Relaxed crystal structures

SrInRhO4 (P63mc), relaxed in r2SCAN:
{"group": "P6_3mc", "cell": {"a": 3.421, "c": 18.561}, "sites": [["Sr", "2b", "1/3", "2/3", 0], ["In", "2a", 0, 0, 0.1793], ["Rh", "2a", 0, 0, 0.3612], ["O", "2a", 0, 0, 0.0692], ["O", "2b", "1/3", "2/3", 0.2047], ["O", "2b", "1/3", "2/3", 0.4102], ["O", "2b", "1/3", "2/3", 0.8188]]}

SrInRhO4 (Pnma), relaxed in r2SCAN:
{"group": "Pnma", "cell": {"a": 9.55, "b": 3.22, "c": 11.264}, "sites": [["Sr", "4c", 0.7603, 0.25, 0.6515], ["Rh", "4c", 0.4218, 0.25, 0.0998], ["In", "4c", 0.4282, 0.25, 0.6132], ["O", "4c", 0.2129, 0.25, 0.1671], ["O", "4c", 0.1134, 0.25, 0.4842], ["O", "4c", 0.528, 0.25, 0.7918], ["O", "4c", 0.4189, 0.25, 0.4232]]}

SrInRhO4 (P21/c), relaxed in r2SCAN:
{"group": "P2_1/c", "cell": {"a": 6.437, "b": 11.267, "c": 9.549, "beta": 89.76}, "sites": [["Sr", "4e", 0.1198, 0.6579, 0.7602], ["Sr", "4e", 0.6285, 0.6537, 0.7569], ["Rh", "4e", 0.123, 0.099, 0.4176], ["In", "4e", 0.6251, 0.1082, 0.4163], ["Rh", "4e", 0.1173, 0.6151, 0.4423], ["In", "4e", 0.6286, 0.6086, 0.4269], ["O", "4e", 0.1203, 0.1631, 0.2062], ["O", "4e", 0.635, 0.1647, 0.1971], ["O", "4e", 0.1212, 0.4777, 0.1118], ["O", "4e", 0.6305, 0.4826, 0.1249], ["O", "4e", 0.116, 0.7866, 0.5228], ["O", "4e", 0.6382, 0.7853, 0.53], ["O", "4e", 0.118, 0.4321, 0.4192], ["O", "4e", 0.6375, 0.4187, 0.4244]]}

SrInRhO4 (Pmc21), relaxed in r2SCAN:
{"group": "Pmc2_1", "cell": {"a": 3.219, "b": 11.292, "c": 9.539}, "sites": [["Sr", "2a", 0, 0.4042, 0.76], ["Sr", "2b", 0.5, 0.0913, 0.2402], ["Rh", "2a", 0, 0.8532, 0.4138], ["Rh", "2a", 0, 0.3672, 0.4409], ["In", "2b", 0.5, 0.6493, 0.5859], ["In", "2b", 0.5, 0.1415, 0.5652], ["O", "2a", 0, 0.9142, 0.2043], ["O", "2b", 0.5, 0.5888, 0.8055], ["O", "2a", 0, 0.2202, 0.1102], ["O", "2b", 0.5, 0.26, 0.8745], ["O", "2a", 0, 0.5382, 0.5184], ["O", "2b", 0.5, 0.963, 0.4654], ["O", "2a", 0, 0.1853, 0.4143], ["O", "2b", 0.5, 0.3342, 0.572]]}

SrInRhO4 (P21/m), relaxed in r2SCAN:
{"group": "P2_1/m", "cell": {"a": 5.977, "b": 6.347, "c": 5.434, "beta": 104.73}, "sites": [["Sr", "2e", 0.5036, 0.25, 0.6852], ["In", "2a", 0, 0, 0], ["Rh", "2e", 0.987, 0.25, 0.4902], ["O", "4f", 0.1926, 0.0044, 0.4088], ["O", "2e", 0.1766, 0.25, 0.8637], ["O", "2e", 0.2028, 0.75, 0.8918]]}

SrInRhO4 (P2/c), relaxed in r2SCAN:
{"group": "P2/c", "cell": {"a": 5.904, "b": 6.307, "c": 5.509, "beta": 93.84}, "sites": [["Sr", "2f", 0.5, 0.1987, 0.25], ["Rh", "2e", 0, 0.1212, 0.25], ["In", "2e", 0, 0.6302, 0.25], ["O", "4g", 0.1874, 0.1098, 0.9412], ["O", "4g", 0.1838, 0.6367, 0.9252]]}

SrInGaO4 (P2/c), relaxed in r2SCAN:
{"group": "P2/c", "cell": {"a": 6.119, "b": 6.202, "c": 5.369, "beta": 102.57}, "sites": [["Sr", "2f", 0.5, 0.2676, 0.25], ["Ga", "2e", 0, 0.1172, 0.25], ["In", "2e", 0, 0.6322, 0.25], ["O", "4g", 0.1782, 0.1071, 0.9745], ["O", "4g", 0.1915, 0.6347, 0.949]]}

SrInRhO4 (P-1), relaxed in r2SCAN:
{"group": "P-1", "cell": {"a": 6.06, "b": 6.289, "c": 5.492, "alpha": 91.28, "beta": 98.83, "gamma": 103.73}, "sites": [["Sr", "2i", 0.5024, 0.2404, 0.3102], ["Rh", "2i", 0.9952, 0.1209, 0.2495], ["In", "2i", 0.0016, 0.6302, 0.2462], ["O", "2i", 0.1801, 0.1567, 0.9628], ["O", "2i", 0.1923, 0.9322, 0.457], ["O", "2i", 0.1908, 0.6831, 0.94], ["O", "2i", 0.1979, 0.4145, 0.4477]]}

SrInRhO4 (P21/m), relaxed in r2SCAN:
{"group": "P2_1/m", "cell": {"a": 6.287, "b": 11.631, "c": 5.491, "beta": 91.25}, "sites": [["Sr", "2e", 0.1223, 0.25, 0.226], ["Sr", "2e", 0.6426, 0.25, 0.6072], ["Rh", "4f", 0.122, 0.9976, 0.2504], ["In", "4f", 0.6297, 0.0013, 0.2462], ["O", "4f", 0.1152, 0.0896, 0.9304], ["O", "4f", 0.8869, 0.0963, 0.4241], ["O", "4f", 0.6389, 0.0955, 0.9056], ["O", "4f", 0.3694, 0.099, 0.4135]]}

SrInRhO4 (Pmn21), relaxed in r2SCAN:
{"group": "Pmn2_1", "cell": {"a": 3.219, "b": 9.531, "c": 11.293}, "sites": [["Sr", "2a", 0, 0.5156, 0.656], ["Sr", "2a", 0, 0.0048, 0.8417], ["Rh", "2a", 0, 0.1669, 0.0995], ["In", "2a", 0, 0.6626, 0.3946], ["In", "2a", 0, 0.1828, 0.6045], ["Rh", "2a", 0, 0.6931, 0.8785], ["O", "2a", 0, 0.9572, 0.1633], ["O", "2a", 0, 0.4415, 0.3367], ["O", "2a", 0, 0.8734, 0.485], ["O", "2a", 0, 0.3621, 0.0254], ["O", "2a", 0, 0.2794, 0.7794], ["O", "2a", 0, 0.7802, 0.707], ["O", "2a", 0, 0.1769, 0.4133], ["O", "2a", 0, 0.6645, 0.0604]]}

SrInGaO4 (P-1), relaxed in r2SCAN:
{"group": "P-1", "cell": {"a": 6.187, "b": 6.249, "c": 5.335, "alpha": 90.4, "beta": 99.04, "gamma": 105.39}, "sites": [["Sr", "2i", 0.4963, 0.2476, 0.3141], ["Ga", "2i", 0.9744, 0.112, 0.2416], ["In", "2i", 0.0029, 0.6314, 0.2473], ["O", "2i", 0.1766, 0.1599, 0.968], ["O", "2i", 0.1904, 0.9391, 0.4675], ["O", "2i", 0.1924, 0.6911, 0.9339], ["O", "2i", 0.1958, 0.4139, 0.4424]]}

SrInGaO4 (Pmn21), relaxed in r2SCAN:
{"group": "Pmn2_1", "cell": {"a": 3.16, "b": 9.573, "c": 11.196}, "sites": [["Sr", "2a", 0, 0.5041, 0.656], ["Sr", "2a", 0, 0.0084, 0.8479], ["Ga", "2a", 0, 0.1719, 0.1114], ["In", "2a", 0, 0.6671, 0.4], ["In", "2a", 0, 0.1737, 0.6025], ["Ga", "2a", 0, 0.6892, 0.8825], ["O", "2a", 0, 0.9694, 0.1622], ["O", "2a", 0, 0.445, 0.3424], ["O", "2a", 0, 0.8716, 0.493], ["O", "2a", 0, 0.3607, 0.032], ["O", "2a", 0, 0.2727, 0.7801], ["O", "2a", 0, 0.7723, 0.7162], ["O", "2a", 0, 0.1736, 0.4131], ["O", "2a", 0, 0.6719, 0.0582]]}
